Relaxed point defects in Sn5Ta3Ru8 (P4/mmm)

Each is one defect in a periodic cell, named by the atoms that it adds and removes. Nearby atoms may have rearranged, and its site needn't be the most stable one. Unless it was free, the lattice is the bulk crystal's, which may come from another functional.

One Ru vacancy (Ru39Sn25Ta15, net moment 2.8 μB), relaxed in r2SCAN:
79
Lattice="-4.3728 -8.7457 0 -8.7457 4.3728 0 4.3728 -21.8642 -13.5301" pbc="T T T"
Sn -0.007 -26.22 -13.518
Sn -2.189 -24.051 -13.525
Sn 2.179 -24.058 -13.504
Sn -4.381 -21.878 -13.528
Sn 0.006 -21.884 -13.525
Sn -2.185 -19.689 -13.525
Sn -4.379 -17.494 -13.512
Sn -2.115 -28.424 -13.44
Sn -6.624 -24.035 -13.441
Ru -0.013 -19.711 -11.76
Ru -2.23 -26.26 -11.703
Ru -0.019 -24.103 -11.687
Ru -4.35 -24.04 -11.718
Ru -6.512 -21.863 -11.685
Ru -2.186 -21.881 -11.741
Ru 2.148 -21.894 -11.694
Ru -4.351 -19.653 -11.719
Ru -2.142 -17.491 -11.738
Ta -2.192 -24.065 -10.16
Ta -2.181 -19.675 -10.181
Sn -4.365 -17.384 -10.187
Ta -6.568 -15.314 -10.195
Ta -2.174 -15.307 -10.191
Sn -4.376 -13.239 -10.171
Sn -4.348 -21.856 -10.075
Sn -0.022 -21.878 -10.082
Ta -6.559 -19.683 -10.145
Sn -0.003 -17.5 -10.079
Ru -4.368 -19.642 -8.453
Ru -2.185 -21.861 -8.406
Ru -6.559 -17.494 -8.427
Ru -2.189 -17.496 -8.428
Ru -8.721 -15.311 -8.435
Ru -4.376 -15.311 -8.414
Ru -0.031 -15.305 -8.421
Ru -6.563 -13.116 -8.409
Ru -2.185 -13.117 -8.416
Ru -4.372 -10.968 -8.439
Sn -2.183 -19.677 -6.774
Ta -4.372 -17.498 -6.782
Sn -6.566 -15.311 -6.765
Sn -2.19 -15.31 -6.766
Ta -8.751 -13.122 -6.774
Ta -4.374 -13.115 -6.782
Ta -0.002 -13.109 -6.772
Sn -6.559 -10.929 -6.772
Sn -2.181 -10.928 -6.778
Ta -4.367 -8.75 -6.772
Ru -4.375 -15.307 -5.139
Ru -6.561 -13.124 -5.13
Ru -2.185 -13.112 -5.134
Ru -8.743 -10.929 -5.137
Ru -4.37 -10.92 -5.13
Ru -0.001 -10.931 -5.117
Ru -6.557 -8.739 -5.12
Ru -2.189 -8.746 -5.119
Ru -4.378 -6.565 -5.099
Ru -6.561 -4.385 -5.124
Sn -4.373 -13.106 -3.458
Sn -8.745 -8.739 -3.445
Sn -4.372 -8.742 -3.423
Sn -8.75 -4.372 -3.442
Sn -4.375 -4.369 -3.442
Ta -6.562 -2.189 -3.359
Ta -6.56 -10.923 -3.35
Ta -2.184 -10.921 -3.339
Ta -6.565 -6.557 -3.338
Ta -2.185 -6.553 -3.346
Ru -4.37 -10.925 -1.779
Ru -6.564 -8.748 -1.776
Ru -8.726 -6.551 -1.767
Ru -4.375 -6.544 -1.758
Ru -10.924 -4.37 -1.759
Ru -6.571 -4.337 -1.796
Ru -2.183 -4.342 -1.796
Ru -8.769 -2.169 -1.821
Ru -4.378 -2.175 -1.809
Ru -6.561 0.009 -1.802
Sn -8.733 -4.354 -0.003
